Relaxed surfaces of GaY17Ir6O36 (P1)

Miller indices refer to the conventional cell with roughly a = 9.5 Å, b = 9.5 Å, c = 10.4 Å, alpha = 90.0°, beta = 90.0°, gamma = 60.0°. A slab's termination, or an adsorbate's site, needn't be the most stable one. Unless it was free, the lattice is the bulk crystal's, which may come from another functional.

A (001) slab (1 Ga, 6 Ir, 36 O and 17 Y atoms), relaxed in r2SCAN with the first 20 atoms held:
60
Lattice="9.5536 0 0 4.7552 8.2409 0 0 0 25.0198" pbc="T T F"
O 5.58 0.994 11.243
O 3.044 2.969 11.196
O 6.034 4.156 11.225
O 9.058 1.566 11.696
O 13.366 6.87 11.662
O 6.579 7.995 11.692
Y 8.181 3.641 11.937
Y 11.985 5.095 11.88
Y 8.812 7.658 12
Ir 4.878 2.716 12.241
Y 7.349 0.341 12.505
Y 5.722 6.02 12.508
Y 1.619 1.842 12.588
O 10.294 3.903 12.729
O 7.972 5.704 12.819
O 10.731 6.791 12.823
O 4.159 4.445 13.213
O 3.727 1.263 13.289
O 6.741 2.465 13.26
Ir 9.685 5.408 13.991
O 10.328 3.812 7.859
O 7.849 5.709 7.903
O 10.737 6.897 7.878
O 4.153 4.406 8.24
O 3.778 1.233 8.298
O 6.711 2.48 8.269
Y 12.784 6.323 8.529
Y 8.832 2.335 8.567
Y 7.337 7.728 8.651
Ir 9.647 5.463 8.793
Y 2.654 2.998 8.935
Y 5.746 0.647 8.973
Y 6.225 4.477 8.951
O 8.054 0.23 9.241
O 1.137 1.231 9.206
O 5.427 6.675 9.24
O 11.427 5.195 9.813
O 8.541 4.073 9.852
O 9.014 7.087 9.912
Ir 4.875 8.219 10.467
O 5.568 6.428 14.639
O 7.771 0.276 14.662
O 1.367 1.641 14.785
O 8.78 4.094 15.303
Y 3.964 4.948 15.337
O 11.23 4.99 15.29
O 9.056 6.915 15.294
Y 3.392 0.75 15.419
Y 7.236 2.353 15.457
Ir 0.143 0.023 15.616
Y 7.181 5.818 15.943
Y 11.219 7.329 15.931
Ga 10.401 3.072 15.974
O 5.874 3.966 16.324
O 5.534 1.17 16.379
O 13.257 6.818 16.474
O 9.12 1.733 16.559
O 6.669 7.822 16.552
Ir 4.208 2.79 16.935
O 2.406 3.025 17.253

A (120) slab (3 Ga, 18 Ir, 108 O and 51 Y atoms), relaxed in r2SCAN with the first 83 atoms held:
180
Lattice="10.257 0 0 -0.1262 16.5117 0 0 0 30.7297" pbc="T T F"
Y 4.907 9.104 12.121
Y 8.283 14.621 12.094
O 2.255 5.694 12.237
O 9.211 0.194 12.295
O 5.704 11.211 12.319
O 4.216 0.229 12.421
O 7.434 5.719 12.436
O 0.728 11.22 12.418
Ga 5.551 5.924 12.849
Y 2.081 0.319 12.89
Y 8.83 11.308 12.928
Y 8.307 7.808 13.05
Y 1.474 13.333 13.017
Y 4.933 2.404 13.073
O 2.774 2.466 13.469
O 6.179 7.854 13.544
O 9.569 13.426 13.57
O 4.588 13.476 13.639
O 8.047 2.404 13.659
O 1.217 7.924 13.654
Y 8.791 4.522 13.871
Y 2.012 10.022 13.855
Y 5.365 15.541 13.873
O 0.75 4.153 14.208
O 4.158 9.648 14.212
O 7.519 15.151 14.201
O 5.885 4.047 14.279
O 9.157 9.53 14.302
O 2.291 15.041 14.284
O 4.365 6.356 14.418
Y 8.913 0.489 14.53
Y 2.131 5.961 14.462
Y 5.381 11.569 14.541
O 0.807 0.969 14.672
O 5.758 1.108 14.733
O 9.161 6.575 14.714
O 7.537 11.942 14.672
O 2.321 12.108 14.719
Ir 1.817 2.698 15.335
Ir 0.062 8.17 15.348
Ir 5.173 8.151 15.316
Ir 6.946 2.672 15.382
Ir 3.483 13.714 15.385
Ir 8.489 13.683 15.366
O 8.077 4.269 16.033
O 2.856 4.428 16.01
O 1.188 9.777 15.976
O 6.089 9.91 16.045
O 9.521 15.397 16.047
Y 5.03 4.892 16.129
O 4.7 15.184 16.13
Y 8.26 10.345 16.2
Y 1.418 15.884 16.184
O 1.245 6.819 16.381
O 2.856 1.216 16.473
O 8.051 1.291 16.465
O 6.233 6.767 16.494
O 9.497 12.225 16.514
O 4.742 12.595 16.57
Y 1.397 11.862 16.823
Y 5.01 0.826 16.889
Y 8.386 6.343 16.862
O 2.233 13.928 17.005
O 5.807 2.933 17.087
O 9.188 8.428 17.063
O 0.832 2.941 17.186
O 4.194 8.462 17.189
O 7.412 13.953 17.203
Ga 5.528 14.157 17.616
Y 8.933 3.03 17.696
Y 2.058 8.553 17.658
Y 1.577 5.054 17.784
Y 4.91 10.638 17.84
Y 8.284 16.042 17.818
O 2.751 10.699 18.237
O 9.673 5.148 18.337
O 6.157 16.087 18.312
O 4.691 5.198 18.407
O 8.025 10.638 18.426
O 1.194 16.158 18.422
Y 2.115 1.744 18.623
Y 5.469 7.263 18.641
Y 8.768 12.755 18.638
O 1.098 3.052 7.747
O 4.434 8.577 7.789
Y 9.266 3.204 8.413
Y 2.361 8.883 8.428
Y 5.195 10.571 8.445
Y 1.792 4.982 8.477
O 4.532 5.152 8.812
O 7.89 10.641 8.803
O 1.167 16.115 8.872
O 3.102 10.796 8.956
Y 2.093 1.575 9.118
O 9.992 5.125 9.097
Y 5.46 7.148 9.165
O 4.288 1.404 9.269
O 7.59 6.893 9.346
Y 8.805 12.746 9.296
O 9.384 1.451 9.518
O 2.47 6.934 9.495
O 0.611 12.332 9.497
O 5.9 12.367 9.52
O 7.519 3.698 9.719
Y 8.725 8.734 9.742
Y 1.854 14.228 9.749
Y 5.344 3.312 9.826
O 0.654 9.195 9.832
O 5.839 9.279 10.034
O 9.142 14.764 9.955
O 3.914 14.892 10.021
O 2.542 3.767 10.08
Ir -0.043 16.431 10.532
Ir 5.026 0.045 10.616
Ir 8.541 5.432 10.562
Ir 3.535 5.494 10.625
Ir 1.746 10.949 10.568
Ir 6.891 10.94 10.619
O 1.266 1.52 11.185
O 2.723 12.636 11.244
O 6.1 1.778 11.293
O 4.752 6.96 11.34
O 9.522 7.123 11.278
O 7.972 12.546 11.278
Y 4.876 13.264 11.285
Y 8.278 2.05 11.409
Y 1.398 7.628 11.431
O 1.068 15.066 11.631
O 9.495 3.953 11.72
O 2.761 9.434 11.677
O 8.021 9.556 11.663
O 6.076 15.125 11.737
O 4.753 4.356 11.782
Y 1.398 3.597 12.087
O 4.292 1.362 18.958
O 2.276 6.792 19.031
O 7.638 6.921 18.994
O 0.786 12.323 18.951
O 5.957 12.294 18.997
O 9.194 1.311 19.057
O 4.395 14.62 19.173
O 7.63 3.754 19.437
Y 8.895 8.785 19.374
O 0.811 9.19 19.424
Y 2.079 14.146 19.427
O 9.136 14.833 19.411
Y 5.471 3.247 19.457
O 2.406 3.815 19.474
O 5.667 9.367 19.515
Ir 5.327 16.399 20.034
Ir 8.632 5.429 20.146
Ir 3.472 5.479 20.108
Ir 1.983 10.892 20.058
Ir 0.011 16.449 20.129
Ir 6.928 10.916 20.186
O 3.07 12.508 20.612
O 1.159 1.596 20.707
O 4.561 7.07 20.723
O 6.274 1.548 20.777
O 8.018 12.558 20.781
Y 5.168 13.163 20.826
Y 1.597 7.647 20.937
Y 8.399 2.065 20.97
O 9.663 7.209 21.007
O 0.899 14.967 21.077
O 6.374 15.058 21.161
O 9.606 3.968 21.251
O 4.809 4.477 21.303
O 7.763 9.361 21.292
Y 1.397 3.645 21.408
O 2.784 9.52 21.367
Y 8.504 14.601 21.457
Y 4.958 9.254 21.624
O 2.212 5.691 21.745
O 9.157 0.198 21.764
O 7.466 5.745 21.806
O 5.715 11.253 21.818
Ga 5.64 6.028 21.915
Y 8.075 7.693 22.47
O 5.921 7.583 22.948

A (1-10) slab (3 Ga, 18 Ir, 108 O and 51 Y atoms), relaxed in r2SCAN with the first 79 atoms held:
180
Lattice="10.257 0 0 -0.0586 16.4817 0 0 0 30.7377" pbc="T T F"
Y 4.868 0.991 12.119
O 5.723 3.016 12.305
O 9.018 8.5 12.275
O 2.174 14.006 12.291
O 0.588 3.025 12.431
O 4.018 8.52 12.423
O 7.402 14.024 12.427
Y 8.629 3.135 12.92
Y 1.872 8.643 12.924
Y 5.248 14.114 12.928
Y 1.258 5.154 13.046
Y 4.767 10.605 12.989
Y 8.165 16.116 13.014
O 9.357 5.242 13.515
O 2.613 10.772 13.535
O 7.807 10.742 13.604
O 6.012 16.224 13.564
O 1.024 16.297 13.666
O 4.602 5.01 13.808
Y 1.969 1.906 13.875
Y 5.241 7.279 13.926
Y 8.669 12.819 13.868
O 4.202 1.748 14.239
O 7.397 6.981 14.184
O 0.564 12.457 14.215
O 8.999 1.382 14.282
O 2.182 6.857 14.305
O 5.515 12.335 14.305
Y 8.69 8.809 14.501
Y 1.837 14.327 14.536
Ga 5.388 3.325 14.644
O 7.272 3.785 14.672
O 2.093 3.97 14.749
O 0.588 9.296 14.678
O 5.564 9.386 14.719
O 3.973 14.779 14.691
O 8.967 14.905 14.723
Ir 6.702 10.995 15.34
Ir 10.156 0.04 15.352
Ir 5.01 0.077 15.351
Ir 3.343 5.481 15.368
Ir 8.349 5.513 15.351
Ir 1.573 11.023 15.386
O 1.054 1.632 15.98
O 6.017 1.763 15.973
O 4.448 7.115 16.029
O 9.429 7.2 16.02
O 7.804 12.624 15.964
O 2.53 12.758 16.111
Y 8.145 2.214 16.18
Y 1.334 7.727 16.214
O 4.56 4.105 16.274
Y 4.689 13.132 16.255
O 7.834 9.636 16.402
O 0.967 15.178 16.435
O 9.381 4.071 16.499
O 5.868 15.052 16.516
O 2.613 9.578 16.552
Y 8.039 14.702 16.816
Y 1.278 3.71 16.854
Y 4.787 9.244 16.896
O 8.995 0.272 17.052
O 2.151 5.778 17.067
O 5.641 11.269 17.081
O 3.996 0.291 17.199
O 7.379 5.795 17.203
O 0.507 11.278 17.208
Y 1.849 0.415 17.701
Y 5.225 5.886 17.705
Y 8.547 11.388 17.696
Y 4.744 2.376 17.766
Y 8.143 7.887 17.79
Y 1.177 13.408 17.823
O 2.59 2.543 18.311
O 5.989 7.995 18.341
O 9.276 13.495 18.292
O 7.785 2.513 18.38
O 1.001 8.068 18.442
O 4.521 13.263 18.585
O 7.784 5.858 7.713
Y 5.712 5.993 8.413
Y 8.468 7.853 8.443
O 7.967 2.424 8.83
O 1.214 8.08 8.895
Y 8.798 4.385 9.074
O 6.448 7.916 9.084
O 4.663 13.284 9.087
O 0.738 4.156 9.267
O 7.302 15.092 9.347
Y 5.077 15.528 9.269
Y 2.294 10.074 9.384
O 5.823 4.243 9.528
O 9.194 9.625 9.482
O 2.63 15.275 9.518
O 4.435 10.067 9.552
Y 8.589 0.525 9.726
O 3.984 6.496 9.712
Y 1.823 6.078 9.778
Ga 5.33 11.729 9.927
O 5.706 1.061 9.993
O 0.416 1.193 10.009
O 9.26 6.589 9.991
O 2.233 12.124 9.988
O 7.14 12.074 10.046
Ir 6.802 2.733 10.526
Ir 1.433 2.824 10.638
Ir 0.019 8.28 10.591
Ir 5.097 8.287 10.607
Ir 3.36 13.717 10.592
Ir 8.149 13.792 10.604
Y 1.385 16.007 11.146
O 7.992 4.354 11.152
O 1.142 9.883 11.225
Y 8.188 10.493 11.237
O 9.368 15.409 11.197
O 2.558 4.524 11.333
O 4.498 15.328 11.316
Y 4.732 4.799 11.418
O 6.165 9.728 11.462
O 7.86 1.353 11.641
O 4.524 12.303 11.6
O 5.902 6.707 11.729
O 1.116 6.91 11.681
O 9.351 12.38 11.74
O 2.626 1.381 11.78
Y 8.108 6.462 12.008
Y 1.272 12.017 12.016
Y 8.645 4.575 18.607
Y 1.908 10.185 18.625
Y 5.174 15.476 18.712
O 0.538 4.272 19.02
O 7.357 15.099 18.971
O 5.455 4.121 19.071
O 8.913 9.607 19.103
O 4.193 10.034 19.142
O 2.139 15.124 19.092
Y 1.848 6.112 19.292
Ga 5.316 11.675 19.262
Y 8.658 0.465 19.395
O 5.569 1.122 19.442
O 3.967 6.574 19.448
O 0.549 1.086 19.453
O 8.92 6.663 19.531
O 7.193 11.89 19.469
O 1.993 12.228 19.559
Ir 1.532 2.769 20.143
Ir 6.624 2.755 20.102
Ir 10.064 8.264 20.143
Ir 8.43 13.636 20.091
Ir 4.969 8.26 20.204
Ir 3.295 13.747 20.184
O 9.549 15.242 20.598
O 7.661 4.429 20.684
O 0.833 9.956 20.654
O 4.367 15.397 20.815
O 2.589 4.514 20.894
Y 1.332 15.965 20.944
Y 4.767 4.938 20.979
Y 8.136 10.425 20.987
O 4.492 12.278 20.952
O 2.655 1.364 21.21
O 7.67 1.352 21.18
O 6.126 9.728 21.192
O 0.841 6.812 21.252
O 5.907 6.771 21.311
Y 4.717 0.954 21.422
O 9.153 12.353 21.502
Y 8.064 6.596 21.58
Y 1.098 12.181 21.591
O 0.158 2.937 21.747
O 3.519 8.5 21.694
O 2.025 14.092 21.815
O 5.645 3.041 21.931
O 9.092 8.589 21.959
Y 4.279 10.503 22.055
Y 8.318 3.151 22.27
Y 0.894 4.847 22.287
Y 1.504 8.774 22.314
O 9.077 5.154 22.929
O 2.228 10.761 22.887
